Relaxed structures from a DFT study of Si on As's site at the As core of the Frank partial of vacancy type in GaAs (F-43m)

They can include metastable forms and reference structures, such as a clean host or a free molecule. Learned potentials proposed many of the starting structures, and made any amorphous part.

The defect in the dipole's cell (As307Ga308Si, charge +1), relaxed in r2SCAN:
616
Lattice="21.3215 -21.2769 -1.8854 20.0624 21.2769 1.9412 0 0 16.0337" pbc="T T T"
Ga 26.288 -11.046 0.031
As 26.293 -8.589 0.032
Ga 28.542 -7.63 0.009
As 33.065 -7.455 0.024
Ga 7.86 -6.639 0.042
Ga 35.27 -6.26 0.046
As 28.516 -5.22 0.021
Ga 24.008 -4.547 0.038
As 7.913 -4.183 0.03
Ga 30.556 -3.889 0.031
As 35.276 -3.735 0.045
Ga 10.258 -3.518 -0.041
Ga 3.345 -2.96 0.028
As 24.1 -2.112 0.038
Ga 29.546 -1.705 0.033
Ga 26.368 -1.233 0.019
As 3.485 -0.474 0.038
As 37.706 -0.354 0.047
As 19.106 -18.341 0.092
Ga 21.493 -17.578 0.096
As 21.585 -15.115 0.074
Ga 23.942 -14.338 0.064
Ga 16.946 -14.093 0.076
As 23.97 -11.876 0.05
As 16.999 -11.624 0.071
Ga 19.345 -10.941 0.064
Ga 12.434 -10.389 0.077
As 19.375 -8.489 0.063
As 12.441 -7.932 0.088
Ga 21.698 -7.752 0.05
Ga 14.792 -7.322 0.086
As 21.705 -5.305 0.052
As 14.805 -4.866 0.109
Ga 17.165 -4.3 0.076
Ga 37.634 -2.85 0.052
As 17.213 -1.876 0.109
Ga 19.539 -1.16 0.077
As 12.666 1.913 0.323
Ga 9.45 7.588 1.799
As 7.339 6.201 1.941
As 14.107 7.656 1.908
As 9.523 10.038 1.872
As 16.31 11.034 1.944
Ga 11.68 11.339 1.905
As 27.476 -11.793 2.047
Ga 29.694 -10.644 2.031
As 29.766 -8.179 2.035
Ga 25.15 -7.771 2.038
Ga 31.892 -6.791 2.038
As 25.151 -5.32 2.038
As 11.302 -4.446 2.047
Ga 27.412 -4.397 2.023
As 31.889 -4.281 2.036
As 4.495 -3.836 2.032
Ga 6.884 -3.175 2.019
Ga 34.053 -2.936 2.044
As 27.73 -1.966 2.027
Ga 22.992 -1.249 2.045
As 7.151 -0.656 1.997
As 34.065 -0.308 2.038
Ga 4.801 0.305 2.017
Ga 31.875 0.992 2.027
As 22.994 1.179 2.044
Ga 25.304 1.953 2.03
As 4.928 2.814 2.003
As 32.16 3.475 2.019
Ga 7.296 3.639 1.986
Ga 34.544 4.033 2.022
As 25.311 4.359 2.023
Ga 27.656 4.93 2.019
Ga 20.859 5.312 2.03
As 34.654 6.521 2.011
As 27.733 7.363 2.004
As 20.862 7.749 1.99
Ga 30.111 7.869 2.007
Ga 23.177 8.484 1.994
Ga 16.354 8.597 1.956
As 30.13 10.327 1.999
As 23.193 10.925 1.98
Ga 25.532 11.604 1.987
Ga 18.619 11.873 1.961
As 25.56 14.048 1.976
As 18.634 14.326 1.952
Ga 20.975 15.106 1.964
As 21.036 17.565 1.957
As 22.681 -18.407 2.109
Ga 17.937 -17.487 2.094
As 25.125 -15.148 2.076
As 18.062 -15.007 2.08
Ga 20.422 -14.274 2.078
Ga 27.467 -14.291 2.058
As 20.478 -11.81 2.066
As 13.548 -11.329 2.068
Ga 22.813 -11.044 2.056
Ga 15.895 -10.699 2.071
As 22.839 -8.586 2.051
As 15.915 -8.242 2.072
As 8.967 -7.554 2.052
Ga 18.263 -7.608 2.066
Ga 11.316 -6.932 2.061
As 18.283 -5.168 2.07
Ga 20.601 -4.449 2.057
Ga 13.661 -3.892 2.089
As 20.68 -2.01 2.061
As 13.58 -1.406 2.086
Ga 16.021 -1.032 2.097
Ga 38.946 0.456 2.05
As 16.157 1.362 2.109
Ga 18.461 2.117 2.074
As 18.568 4.543 2.05
Ga 14.045 5.266 2.112
As 11.598 4.785 2.456
As 10.856 6.881 3.649
Ga 12.903 8.287 3.882
As 12.892 10.716 3.912
Ga 15.132 11.78 3.945
As 15.145 14.254 3.938
As 17.497 17.601 3.946
As 19.962 20.878 3.948
Ga 26.273 -11.045 4.049
As 26.281 -8.586 4.045
As 12.444 -7.927 4.038
Ga 28.516 -7.596 4.027
As 33.075 -7.477 4.037
As 28.501 -5.197 4.035
Ga 24.011 -4.547 4.044
Ga 30.554 -3.887 4.038
As 35.277 -3.738 4.046
Ga 3.345 -2.963 4.027
As 24.104 -2.113 4.047
Ga 29.547 -1.703 4.017
Ga 26.371 -1.234 4.039
As 3.488 -0.477 3.999
Ga 1.152 0.396 3.997
As 30.536 0.495 4.035
Ga 35.357 0.515 4.034
As 26.404 1.147 4.041
Ga 21.86 2.023 4.04
As 8.424 2.591 4.015
As 35.618 3.047 4.03
Ga 10.801 3.158 4.018
Ga 3.749 3.653 4.008
As 28.743 4.117 4.041
As 21.929 4.456 4.043
Ga 31.13 4.48 4.036
Ga 24.238 5.196 4.044
Ga 17.486 5.39 4.048
As 31.216 6.939 4.015
Ga 33.579 7.486 4.017
As 24.284 7.625 4
As 17.466 7.811 3.983
Ga 26.624 8.282 3.987
Ga 19.764 8.605 3.993
As 26.651 10.716 3.985
As 19.759 11.048 3.972
Ga 29.026 11.262 3.999
Ga 22.086 11.804 3.98
As 22.12 14.258 3.971
Ga 24.473 14.968 3.98
Ga 17.464 15.133 3.953
Ga 19.865 18.4 3.956
As 19.106 -18.342 4.102
Ga 21.493 -17.582 4.11
As 21.58 -15.119 4.086
Ga 23.935 -14.342 4.078
Ga 16.943 -14.099 4.08
As 23.96 -11.878 4.063
As 16.998 -11.631 4.07
Ga 19.343 -10.944 4.069
Ga 12.44 -10.384 4.057
As 19.376 -8.493 4.065
Ga 21.699 -7.753 4.056
Ga 14.796 -7.322 4.062
Ga 7.856 -6.643 4.055
Ga 35.272 -6.264 4.054
As 21.708 -5.307 4.055
As 14.808 -4.864 4.058
Ga 17.171 -4.305 4.072
As 7.887 -4.171 4.058
Ga 37.633 -2.85 4.061
As 17.22 -1.881 4.06
Ga 19.544 -1.157 4.051
As 37.705 -0.353 4.052
Ga 8.196 0.065 4.133
As 19.55 1.275 4.078
Ga 15.048 2.197 4.106
As 15.215 4.568 4.094
Ga 10.258 -3.667 4.16
Ga 12.646 -0.691 4.323
As 12.685 1.765 4.614
As 10.304 -1.247 4.826
Ga 28.619 1.827 4.795
As 9.623 9.833 5.836
As 7.391 6.142 5.918
Ga 9.649 7.271 5.867
As 14.023 7.609 5.932
Ga 11.687 11.303 5.921
Ga 27.5 -14.327 6.049
As 27.494 -11.818 6.033
Ga 29.729 -10.694 5.951
As 29.777 -8.213 6
Ga 25.144 -7.764 6.047
Ga 31.89 -6.795 6.033
As 25.15 -5.314 6.048
Ga 27.409 -4.386 6.04
As 31.888 -4.281 6.042
As 4.45 -3.863 6.041
As 27.748 -1.958 6.038
Ga 22.973 -1.26 6.048
As 34.125 -0.34 6.046
Ga 4.641 0.328 6.035
Ga 31.935 0.87 6.037
As 22.945 1.168 6.041
Ga 25.228 1.911 6.032
As 4.965 2.812 6.017
As 32.157 3.41 6.027
Ga 7.389 3.609 6.042
Ga 34.528 4.023 6.032
As 25.353 4.34 6.028
Ga 27.683 5.062 6.023
Ga 20.826 5.302 6.047
As 34.65 6.512 6.023
As 27.718 7.459 6.011
As 20.868 7.741 5.998
Ga 30.114 7.887 6.013
Ga 23.182 8.484 6.002
Ga 16.288 8.555 5.975
As 30.137 10.34 6.005
As 23.193 10.924 5.987
As 16.294 11.005 5.956
Ga 25.538 11.584 5.994
Ga 18.605 11.857 5.972
As 25.56 14.036 5.987
As 18.628 14.315 5.961
Ga 20.97 15.099 5.97
As 21.035 17.56 5.962
As 22.693 -18.408 6.118
Ga 17.933 -17.487 6.101
As 25.14 -15.153 6.076
As 18.057 -15.006 6.087
Ga 20.416 -14.273 6.084
As 20.473 -11.809 6.074
As 13.537 -11.312 6.074
Ga 22.806 -11.041 6.064
Ga 15.893 -10.711 6.068
As 22.836 -8.584 6.06
As 15.912 -8.259 6.056
As 8.968 -7.58 6.06
Ga 18.26 -7.621 6.068
Ga 11.353 -7.103 6.075
As 18.282 -5.184 6.066
As 11.402 -4.675 6.078
Ga 20.599 -4.457 6.058
Ga 13.744 -4.054 6.115
Ga 6.816 -3.202 6.06
Ga 34.067 -2.955 6.051
As 20.656 -2.021 6.057
Ga 16.204 -1.037 6.104
As 6.887 -0.674 6.076
Ga 38.952 0.453 6.059
Ga 18.439 2.114 6.095
As 18.521 4.542 6.077
Ga 13.991 5.195 6.076
As 13.863 -1.616 6.201
As 16.11 1.371 6.151
As 11.922 3.792 6.15
Ga 28.619 1.828 7.267
As 10.321 -1.228 7.351
As 10.909 6.626 7.819
Ga 12.808 8.215 7.929
As 12.887 10.67 7.928
As 15.142 14.247 7.948
Ga 26.284 -11.045 8.034
As 26.287 -8.588 8.043
Ga 28.536 -7.625 8.013
As 33.069 -7.472 8.042
As 28.51 -5.217 8.032
Ga 30.553 -3.891 8.045
Ga 10.264 -3.667 7.989
Ga 3.342 -2.966 8.049
As 24.106 -2.112 8.047
Ga 29.546 -1.705 8.048
Ga 26.37 -1.229 8.032
Ga 8.254 0.114 7.986
Ga 1.146 0.396 8.036
As 30.534 0.495 8.035
As 26.406 1.151 8.025
As 35.616 3.044 8.037
Ga 3.772 3.648 8.015
As 28.743 4.121 8.01
As 21.936 4.45 8.041
Ga 31.13 4.48 8.016
Ga 24.241 5.192 8.015
As 31.215 6.939 8.015
Ga 33.575 7.498 8.021
As 24.278 7.621 8.012
As 17.451 7.787 7.983
Ga 26.618 8.272 8.032
Ga 19.751 8.586 7.992
As 26.641 10.703 8.01
As 19.75 11.031 7.979
Ga 29.013 11.243 8.009
Ga 15.117 11.765 7.954
Ga 22.076 11.789 7.989
As 22.105 14.242 7.979
Ga 24.454 14.946 7.986
Ga 17.462 15.131 7.962
As 17.499 17.601 7.954
Ga 19.871 18.402 7.964
As 19.984 20.88 7.956
As 19.103 -18.34 8.107
Ga 21.49 -17.578 8.111
As 21.58 -15.114 8.087
Ga 23.936 -14.337 8.073
Ga 16.943 -14.093 8.089
As 23.965 -11.875 8.062
As 16.996 -11.626 8.079
Ga 19.342 -10.944 8.077
Ga 12.431 -10.408 8.093
As 19.374 -8.494 8.072
As 12.444 -7.954 8.104
Ga 21.696 -7.753 8.063
Ga 14.815 -7.408 8.078
Ga 7.859 -6.657 8.061
Ga 35.27 -6.266 8.064
As 21.705 -5.307 8.062
As 14.853 -4.979 8.087
Ga 24.008 -4.546 8.051
Ga 17.195 -4.34 8.083
As 7.896 -4.189 8.053
As 35.275 -3.74 8.063
Ga 37.633 -2.852 8.07
As 17.261 -1.918 8.105
Ga 19.576 -1.178 8.085
Ga 12.627 -0.707 8.129
As 3.478 -0.48 8.062
As 37.704 -0.355 8.064
Ga 35.355 0.513 8.059
As 19.6 1.254 8.061
Ga 21.894 2.017 8.058
As 8.575 2.667 8.07
As 15.085 4.538 8.14
Ga 17.39 5.36 8.077
Ga 15.007 2.144 8.223
Ga 10.939 3.545 8.449
As 12.649 1.645 8.975
Ga 9.563 7.45 9.695
As 7.395 6.149 9.934
As 14.094 7.67 9.933
As 9.568 9.94 9.855
Ga 11.684 11.314 9.917
Ga 27.47 -14.299 10.023
As 27.476 -11.8 10.038
Ga 29.698 -10.66 9.981
As 29.767 -8.191 10.023
Ga 31.89 -6.795 10.044
Ga 27.408 -4.395 10.037
As 31.887 -4.284 10.049
As 27.726 -1.964 10.043
Ga 4.79 0.299 10.042
Ga 31.872 0.991 10.045
Ga 25.32 1.95 10.046
As 4.987 2.802 10.031
As 32.158 3.474 10.036
Ga 34.541 4.032 10.038
As 25.314 4.357 10.036
Ga 27.658 4.926 10.034
Ga 20.837 5.307 10.039
As 34.652 6.519 10.027
As 27.732 7.358 10.019
As 20.852 7.743 10.009
Ga 30.11 7.862 10.023
Ga 23.169 8.479 10.012
Ga 16.344 8.589 9.985
As 30.126 10.318 10.015
As 23.188 10.92 9.998
As 16.31 11.027 9.964
Ga 25.529 11.598 10.004
Ga 18.616 11.867 9.979
As 25.556 14.044 9.994
As 18.633 14.321 9.969
Ga 20.973 15.101 9.982
As 21.034 17.561 9.975
As 22.682 -18.408 10.116
Ga 17.933 -17.483 10.109
As 25.125 -15.151 10.072
As 18.059 -15.002 10.096
Ga 20.42 -14.271 10.092
As 20.473 -11.807 10.083
As 13.547 -11.338 10.086
Ga 22.809 -11.042 10.069
Ga 15.899 -10.72 10.091
As 22.834 -8.583 10.068
As 15.924 -8.273 10.094
Ga 25.145 -7.769 10.05
As 8.956 -7.573 10.074
Ga 18.269 -7.628 10.083
Ga 11.307 -6.978 10.081
As 25.146 -5.318 10.055
As 18.299 -5.191 10.087
As 11.313 -4.495 10.093
Ga 20.613 -4.46 10.075
Ga 13.72 -4.148 10.081
As 4.488 -3.85 10.051
Ga 6.875 -3.202 10.066
Ga 34.051 -2.938 10.059
As 20.704 -2.024 10.074
As 13.71 -1.741 10.089
Ga 23.01 -1.254 10.061
Ga 16.093 -1.098 10.089
As 7.128 -0.695 10.063
As 34.062 -0.309 10.055
Ga 38.942 0.457 10.067
As 23.017 1.173 10.056
As 16.274 1.301 10.089
Ga 18.546 2.1 10.07
Ga 7.403 3.582 10.055
As 18.54 4.528 10.055
Ga 13.991 5.29 10.184
As 11.6 4.706 10.717
As 12.781 1.463 11.449
As 10.829 6.878 11.694
Ga 12.895 8.264 11.922
As 12.888 10.698 11.937
Ga 26.275 -11.045 12.047
Ga 28.52 -7.603 12.024
As 28.502 -5.202 12.043
Ga 30.551 -3.887 12.049
Ga 3.342 -2.968 12.048
Ga 29.543 -1.703 12.03
As 3.48 -0.483 12.019
Ga 1.149 0.395 12.011
Ga 15.105 2.117 12.026
As 35.615 3.048 12.047
Ga 3.754 3.649 12.01
As 21.931 4.453 12.045
As 31.214 6.934 12.033
Ga 33.577 7.48 12.035
As 24.282 7.622 12.015
As 17.449 7.785 12.006
Ga 26.622 8.274 12.002
Ga 19.749 8.591 12.015
As 26.645 10.707 12.002
As 19.75 11.035 11.99
Ga 29.019 11.245 12.016
Ga 15.127 11.769 11.964
Ga 22.078 11.794 11.999
As 15.143 14.245 11.956
As 22.113 14.248 11.988
Ga 24.466 14.957 12.001
Ga 17.461 15.127 11.97
As 17.494 17.596 11.963
Ga 19.862 18.397 11.973
As 19.956 20.875 11.965
As 19.103 -18.34 12.114
Ga 21.488 -17.58 12.117
As 21.581 -15.116 12.096
Ga 23.938 -14.34 12.081
Ga 16.944 -14.097 12.103
As 23.961 -11.877 12.072
As 16.997 -11.628 12.102
Ga 19.344 -10.944 12.092
Ga 12.437 -10.393 12.075
As 26.282 -8.586 12.053
As 19.374 -8.492 12.093
As 12.447 -7.94 12.063
Ga 21.699 -7.754 12.078
As 33.07 -7.471 12.051
Ga 14.81 -7.373 12.1
Ga 7.858 -6.643 12.081
Ga 35.27 -6.264 12.068
As 21.707 -5.308 12.083
As 14.836 -4.937 12.111
Ga 24.011 -4.549 12.066
Ga 17.186 -4.334 12.087
As 7.894 -4.174 12.091
As 35.275 -3.738 12.062
Ga 37.632 -2.85 12.077
As 24.103 -2.115 12.074
As 17.262 -1.914 12.07
Ga 19.575 -1.172 12.064
Ga 26.371 -1.238 12.062
Ga 12.667 -0.867 12.129
As 37.703 -0.354 12.069
As 30.534 0.494 12.054
Ga 35.355 0.516 12.051
As 26.4 1.144 12.067
As 19.597 1.26 12.085
Ga 21.892 2.019 12.053
As 8.557 2.568 12.102
As 28.741 4.112 12.058
As 15.197 4.505 12.112
Ga 31.128 4.477 12.053
Ga 24.238 5.193 12.054
Ga 17.463 5.358 12.069
Ga 10.262 -3.644 12.201
Ga 8.245 0.052 12.17
Ga 11.031 2.964 12.34
As 10.33 -1.236 12.845
Ga 28.615 1.824 12.818
Ga 9.509 7.361 13.789
As 9.586 9.89 13.833
As 7.328 6.15 13.91
Ga 11.682 11.312 13.933
As 27.481 -11.802 14.046
Ga 29.705 -10.665 13.967
As 29.771 -8.192 14.013
Ga 31.888 -6.783 14.047
Ga 4.66 0.323 14.04
As 4.945 2.812 14.017
As 32.156 3.411 14.046
As 25.349 4.338 14.043
Ga 27.68 5.059 14.04
As 34.651 6.512 14.043
As 13.992 7.512 13.961
As 27.716 7.455 14.027
As 20.875 7.742 14.012
Ga 30.112 7.882 14.031
Ga 16.258 8.519 13.998
Ga 23.187 8.486 14.018
As 30.134 10.334 14.024
As 23.195 10.925 14.005
As 16.279 10.978 13.975
Ga 25.539 11.584 14.013
Ga 18.593 11.844 13.989
As 25.561 14.035 14.007
As 18.621 14.304 13.978
Ga 20.964 15.093 13.988
As 21.031 17.555 13.978
As 22.677 -18.407 14.126
Ga 17.936 -17.486 14.118
As 25.127 -15.149 14.089
As 18.062 -15.005 14.107
Ga 20.423 -14.273 14.102
Ga 27.475 -14.302 14.06
As 20.478 -11.809 14.094
As 13.537 -11.308 14.096
Ga 22.813 -11.044 14.082
Ga 15.891 -10.702 14.106
As 22.84 -8.585 14.08
As 15.908 -8.247 14.116
Ga 25.151 -7.77 14.065
As 8.973 -7.576 14.08
Ga 18.257 -7.613 14.097
Ga 11.355 -7.079 14.089
As 25.153 -5.319 14.069
As 18.275 -5.175 14.106
As 11.392 -4.661 14.118
Ga 20.593 -4.453 14.087
Ga 27.415 -4.397 14.057
As 31.885 -4.272 14.056
Ga 13.725 -4.016 14.109
As 4.461 -3.853 14.058
Ga 6.826 -3.17 14.092
Ga 34.067 -2.951 14.067
As 20.649 -2.017 14.094
As 27.748 -1.966 14.06
As 13.869 -1.581 14.12
Ga 22.967 -1.259 14.075
Ga 16.209 -1.053 14.083
As 6.91 -0.642 14.116
As 34.125 -0.338 14.064
Ga 38.952 0.455 14.074
Ga 31.933 0.87 14.055
As 22.936 1.169 14.075
As 16.149 1.355 14.091
Ga 25.221 1.909 14.06
Ga 18.459 2.114 14.071
Ga 7.357 3.607 14.051
Ga 34.528 4.023 14.051
As 18.549 4.54 14.079
Ga 20.845 5.303 14.053
Ga 14.017 5.074 14.15
As 12.058 3.516 14.536
Si 10.369 -1.195 15.317
Ga 28.616 1.828 15.29
As 10.66 6.918 15.842
Ga 12.567 -0.503 15.926
As 12.869 10.663 15.945
Ga 8.423 0.123 15.973
Ga 1.152 0.395 16.049
As 26.402 1.149 16.049
Ga 3.746 3.652 16.011
As 28.74 4.123 16.028
Ga 31.129 4.481 16.034
Ga 24.243 5.192 16.031
As 31.216 6.94 16.034
Ga 33.575 7.501 16.041
As 24.281 7.621 16.028
As 17.477 7.811 15.994
Ga 12.829 8.207 15.951
Ga 26.62 8.274 16.048
Ga 19.772 8.605 16.005
As 26.644 10.705 16.028
As 19.759 11.045 15.995
Ga 29.015 11.248 16.026
Ga 15.109 11.76 15.969
Ga 22.084 11.8 16.005
As 15.136 14.243 15.963
As 22.11 14.25 15.996
Ga 24.46 14.957 16.004
Ga 17.459 15.128 15.977
As 17.497 17.599 15.97
Ga 19.87 18.401 15.98
As 19.984 20.879 15.972
As 30.533 0.495 16.054
Ga 35.358 0.514 16.076
As 19.548 1.272 16.093
Ga 21.857 2.02 16.084
Ga 15.053 2.14 16.131
As 8.551 2.838 16.08
As 35.619 3.045 16.054
As 21.938 4.453 16.057
Ga 17.477 5.396 16.09
Ga 10.551 4.463 16.207
As 15.227 4.534 16.158
